Relaxed surfaces of Sb8S3 (R-3m)

Miller indices refer to the conventional cell with roughly a = 4.1 Å, c = 61.1 Å. A slab's termination, or an adsorbate's site, needn't be the most stable one. Unless it was free, the lattice is the bulk crystal's, which may come from another functional.

A (0001) slab (3 S and 8 Sb atoms), relaxed in r2SCAN+D4 with the first 5 atoms held:
11
Lattice="4.1436 0 0 -2.0718 3.5885 0 0 0 32.5576" pbc="T T F"
Sb 0 0 12.87
Sb 2.072 1.196 15.439
Sb 0 2.392 17.021
S 0 0 19.5
Sb 2.072 1.196 20.814
Sb 0 0 7.25
Sb 2.072 1.196 8.83
Sb 0 2.392 11.298
S 0 2.392 22.437
Sb 0 0 24.181
S 2.072 1.196 25.442

A (01-15) slab (12 S and 32 Sb atoms), relaxed in r2SCAN+D4 with the first 16 atoms held:
44
Lattice="4.1436 0 0 2.0718 21.6011 0 0 0 27.6357" pbc="T T F"
Sb 4.144 17.552 11.4
Sb 2.072 5.763 11.738
S 2.072 15.64 12.094
Sb 4.144 3.915 12.45
Sb 4.144 13.728 12.788
Sb 2.072 1.115 12.888
S 2.072 12.134 13.573
Sb 2.072 20.865 13.599
Sb 4.144 9.421 14.036
S 4.144 18.152 14.062
Sb 2.072 7.57 14.748
Sb 2.072 16.558 14.848
Sb 4.144 4.77 15.186
S 4.144 14.646 15.542
Sb 2.072 2.922 15.898
Sb 2.072 12.734 16.236
Sb 4.144 12.348 7.608
S 4.144 20.095 7.588
Sb 2.072 10.367 7.758
Sb 2.072 18.701 8.124
Sb 4.144 7.299 8.345
Sb 2.072 5.43 8.844
S 4.144 16.5 8.948
Sb 2.072 14.791 9.397
Sb 4.144 2.638 9.633
Sb 2.072 0.744 10.031
S 4.144 13.052 10.114
Sb 2.072 10.477 10.614
S 2.072 19.2 10.647
Sb 4.144 8.548 11.089
Sb 4.144 0.137 16.546
S 4.144 11.086 16.988
Sb 4.144 19.809 17.022
S 2.072 17.234 17.522
Sb 2.072 7.941 17.604
Sb 4.144 6.047 18.002
Sb 4.144 15.495 18.239
S 2.072 13.786 18.688
Sb 2.072 3.255 18.791
Sb 4.144 1.386 19.29
Sb 4.144 11.585 19.512
Sb 4.144 19.919 19.877
S 2.072 10.191 20.048
Sb 2.072 17.938 20.027

A (0001) slab (3 S and 8 Sb atoms), relaxed in r2SCAN+D4 with the first 6 atoms held:
11
Lattice="4.1436 0 0 -2.0718 3.5885 0 0 0 32.4675" pbc="T T F"
Sb 0 0 12.87
S 2.072 1.196 15.349
Sb 0 2.392 16.663
S 0 0 18.308
Sb 2.072 1.196 19.953
S 0 2.392 21.267
Sb 0 0 7.161
Sb 2.072 1.196 8.743
Sb 0 2.392 11.296
Sb 0 0 23.8
Sb 2.072 1.196 25.385

A (0 1 -1 11) slab (24 S and 64 Sb atoms), relaxed in r2SCAN+D4 with the first 24 atoms held:
88
Lattice="8.2872 0 0 2.0718 24.5757 0 0 0 26.4033" pbc="T T F"
S 4.144 3.505 11.044
S 8.287 3.505 11.044
S 2.072 9.143 13.202
S 6.215 9.143 13.202
Sb 2.072 13.854 13.355
Sb 6.215 13.854 13.355
Sb 4.144 7.393 13.509
Sb 8.287 7.393 13.509
Sb 4.144 11.877 13.519
Sb 8.287 11.877 13.519
S 2.072 5.363 13.638
S 6.215 5.363 13.638
Sb 2.072 18.638 13.556
Sb 6.215 18.638 13.556
Sb 4.144 16.664 13.721
Sb 8.287 16.664 13.721
Sb 4.144 3.333 13.768
Sb 8.287 3.333 13.768
Sb 2.072 23.425 13.758
Sb 6.215 23.425 13.758
Sb 4.144 21.448 13.921
Sb 8.287 21.448 13.921
S 2.072 1.583 14.075
S 6.215 1.583 14.075
Sb 4.187 2.799 6.946
Sb 8.296 2.923 7.178
Sb 2.071 18.134 7.318
Sb 6.199 18.102 7.281
Sb 4.125 16.154 7.456
Sb 8.294 16.183 7.515
Sb 8.277 21.038 7.545
S 6.301 9.373 7.648
Sb 4.831 11.285 7.611
S 6.599 13.082 7.578
Sb 4.166 21.028 7.571
Sb 2.082 22.984 7.573
Sb 6.215 22.979 7.557
Sb 6.25 1.106 7.699
Sb 2.088 1.171 7.691
S 2.201 9.019 7.705
Sb 4.235 7.017 7.807
Sb 8.827 7.183 7.772
S 2.26 5.38 7.97
Sb 8.786 12.029 7.959
S 6.098 5.219 8.205
S 4.374 11.203 10.08
S 8.475 7.444 10.233
Sb 1.938 13.831 10.239
Sb 2.073 18.623 10.208
Sb 6.184 18.588 10.179
S 4.179 7.416 10.27
Sb 6.335 9.4 10.342
S 8.325 11.185 10.263
Sb 4.035 15.838 10.324
Sb 2.19 9.311 10.401
Sb 6.167 13.968 10.425
Sb 8.254 15.896 10.399
Sb 8.258 20.545 10.374
Sb 4.146 20.58 10.407
Sb 2.082 23.428 10.467
Sb 2.088 0.812 10.555
Sb 6.22 0.819 10.561
Sb 6.209 5.127 10.625
Sb 6.223 23.407 10.566
Sb 2.086 5.113 11.005
S 4.03 7.457 15.932
S 8.326 7.352 15.951
Sb 6.305 5.421 16.245
Sb 2.07 14.291 16.316
Sb 6.222 14.337 16.343
S 2.233 24.089 16.301
S 8.011 3.595 16.444
Sb 4.167 11.645 16.386
Sb 8.286 11.586 16.38
S 4.39 3.483 16.471
Sb 6.218 19.041 16.481
Sb 2.077 19.063 16.481
S 6.108 24.317 16.547
Sb 2.004 1.134 16.56
Sb 6.043 1.55 16.592
Sb 4.138 16.231 16.577
Sb 8.29 16.235 16.587
Sb 4.159 20.995 16.745
Sb 8.28 20.995 16.74
Sb 2.111 5.807 16.852
Sb 6.205 9.817 16.878
Sb 2.103 9.897 17.054
S 2.079 6.61 18.943

A (0 1 -1 11) slab (24 S and 64 Sb atoms), relaxed in r2SCAN+D4 with the first 24 atoms held:
88
Lattice="8.2872 0 0 2.0718 24.5757 0 0 0 26.4033" pbc="T T F"
S 4.144 3.505 11.044
S 8.287 3.505 11.044
S 2.072 9.143 13.202
S 6.215 9.143 13.202
Sb 2.072 13.854 13.355
Sb 6.215 13.854 13.355
Sb 4.144 7.393 13.509
Sb 8.287 7.393 13.509
Sb 4.144 11.877 13.519
Sb 8.287 11.877 13.519
S 2.072 5.363 13.638
S 6.215 5.363 13.638
Sb 2.072 18.638 13.556
Sb 6.215 18.638 13.556
Sb 4.144 16.664 13.721
Sb 8.287 16.664 13.721
Sb 4.144 3.333 13.768
Sb 8.287 3.333 13.768
Sb 2.072 23.425 13.758
Sb 6.215 23.425 13.758
Sb 4.144 21.448 13.921
Sb 8.287 21.448 13.921
S 2.072 1.583 14.075
S 6.215 1.583 14.075
Sb 4.174 2.848 6.987
Sb 8.286 2.96 7.15
Sb 2.063 18.107 7.305
Sb 6.187 18.079 7.271
Sb 4.116 16.125 7.455
Sb 8.283 16.162 7.525
Sb 8.283 21.045 7.536
Sb 2.076 22.994 7.547
S 6.32 9.385 7.643
Sb 4.831 11.291 7.592
S 6.583 13.108 7.577
Sb 4.143 21.037 7.558
Sb 6.208 22.99 7.564
Sb 6.247 1.13 7.666
Sb 2.068 1.191 7.658
S 2.179 9.057 7.696
Sb 4.233 7.024 7.807
Sb 8.819 7.202 7.753
Sb 8.779 12.046 7.948
S 2.252 5.401 7.967
S 6.091 5.254 8.201
S 4.351 11.212 10.039
S 8.458 7.468 10.213
S 8.308 11.203 10.24
Sb 1.926 13.797 10.236
Sb 2.065 18.604 10.187
Sb 6.171 18.577 10.157
S 4.166 7.439 10.263
Sb 6.354 9.397 10.318
Sb 4.021 15.81 10.315
Sb 2.2 9.312 10.369
Sb 6.154 13.939 10.418
Sb 8.246 15.864 10.401
Sb 8.255 20.528 10.356
Sb 4.129 20.566 10.386
Sb 2.078 0.83 10.527
Sb 6.211 0.832 10.531
Sb 2.075 23.442 10.456
Sb 6.214 23.434 10.486
Sb 6.201 5.106 10.634
Sb 2.083 5.112 11.019
S 4.086 7.376 15.95
S 8.318 7.337 15.954
Sb 6.234 5.436 16.239
Sb 2.067 14.28 16.31
Sb 6.213 14.324 16.327
S 2.2 24.134 16.321
S 6.098 24.152 16.342
Sb 4.149 11.62 16.385
Sb 8.281 11.599 16.383
Sb 2.071 1.062 16.535
S 4.411 3.49 16.464
S 7.999 3.509 16.475
Sb 2.073 19.068 16.471
Sb 6.213 19.06 16.467
Sb 6.2 1.608 16.577
Sb 4.131 16.222 16.574
Sb 8.286 16.218 16.585
Sb 4.146 21.012 16.735
Sb 8.285 21.01 16.731
Sb 2.088 5.78 16.871
Sb 6.205 9.821 16.897
Sb 2.079 9.859 16.979
S 2.082 6.567 18.964

A (01-18) slab (24 S and 64 Sb atoms), relaxed in r2SCAN+D4 with the first 34 atoms held:
88
Lattice="8.2872 0 0 0 22.8563 0 0 0 27.3153" pbc="T T F"
S 0 13.158 11.73
S 4.144 13.158 11.73
Sb 2.072 10.406 11.779
Sb 6.215 10.406 11.779
Sb 2.072 5.635 12.213
Sb 6.215 5.635 12.213
Sb 0 8.469 12.202
Sb 4.144 8.469 12.202
Sb 2.072 0.866 12.649
Sb 6.215 0.866 12.649
Sb 0 3.7 12.638
Sb 4.144 3.7 12.638
S 2.072 19.033 13.121
S 6.215 19.033 13.121
Sb 0 21.785 13.073
Sb 4.144 21.785 13.073
Sb 0 17.339 13.658
Sb 4.144 17.339 13.658
S 2.072 15.344 14.055
S 6.215 15.344 14.055
Sb 0 13.35 14.453
Sb 4.144 13.35 14.453
Sb 0 8.904 15.037
Sb 4.144 8.904 15.037
S 2.072 11.656 14.989
S 6.215 11.656 14.989
Sb 0 4.132 15.472
Sb 4.144 4.132 15.472
Sb 2.072 6.966 15.461
Sb 6.215 6.966 15.461
Sb 2.072 2.198 15.897
Sb 6.215 2.198 15.897
Sb 0 22.22 15.908
Sb 4.144 22.22 15.908
S 1.748 18.838 7.533
S 6.539 18.838 7.533
Sb 0 20.489 7.625
Sb 0 16.814 7.918
Sb 4.144 16.712 8.006
S 2.276 15.197 8.472
S 6.011 15.197 8.472
Sb 2.073 10.631 8.968
Sb 6.214 10.631 8.968
Sb 4.144 12.615 9.101
Sb 0 12.616 9.175
Sb 2.069 5.742 9.321
Sb 6.218 5.742 9.321
Sb 0 7.675 9.285
Sb 4.144 7.68 9.308
Sb 0 2.843 9.645
Sb 4.144 2.841 9.642
Sb 2.068 0.915 9.758
Sb 6.22 0.915 9.758
S 0 20.595 10.218
S 4.144 20.608 10.292
S 0 16.907 10.525
Sb 2.195 18.985 10.486
Sb 6.092 18.985 10.486
S 4.144 16.819 11.231
Sb 2.03 15.051 11.318
Sb 6.257 15.051 11.318
Sb 2.059 20.238 16.336
Sb 6.228 20.238 16.336
S 0 13.824 16.968
S 4.144 13.773 17.165
Sb 2.074 15.74 17.187
Sb 6.213 15.74 17.187
S 4.144 17.559 17.24
S 0 17.479 17.44
Sb 2.071 11.656 17.54
Sb 6.216 11.656 17.54
S 0 10.094 17.745
S 4.144 10.062 17.681
Sb 2.071 6.935 18.345
Sb 6.216 6.935 18.345
Sb 0 5.007 18.468
Sb 4.144 5.004 18.458
Sb 4.144 0.244 18.848
Sb 2.064 2.168 18.778
Sb 6.223 2.168 18.778
Sb 0 0.246 18.912
Sb 2.078 20.378 19.207
Sb 6.209 20.378 19.207
S 2.179 15.431 19.63
S 6.108 15.431 19.63
Sb 4.144 18.405 19.571
Sb 0 18.457 19.721
Sb 4.144 14.001 19.907
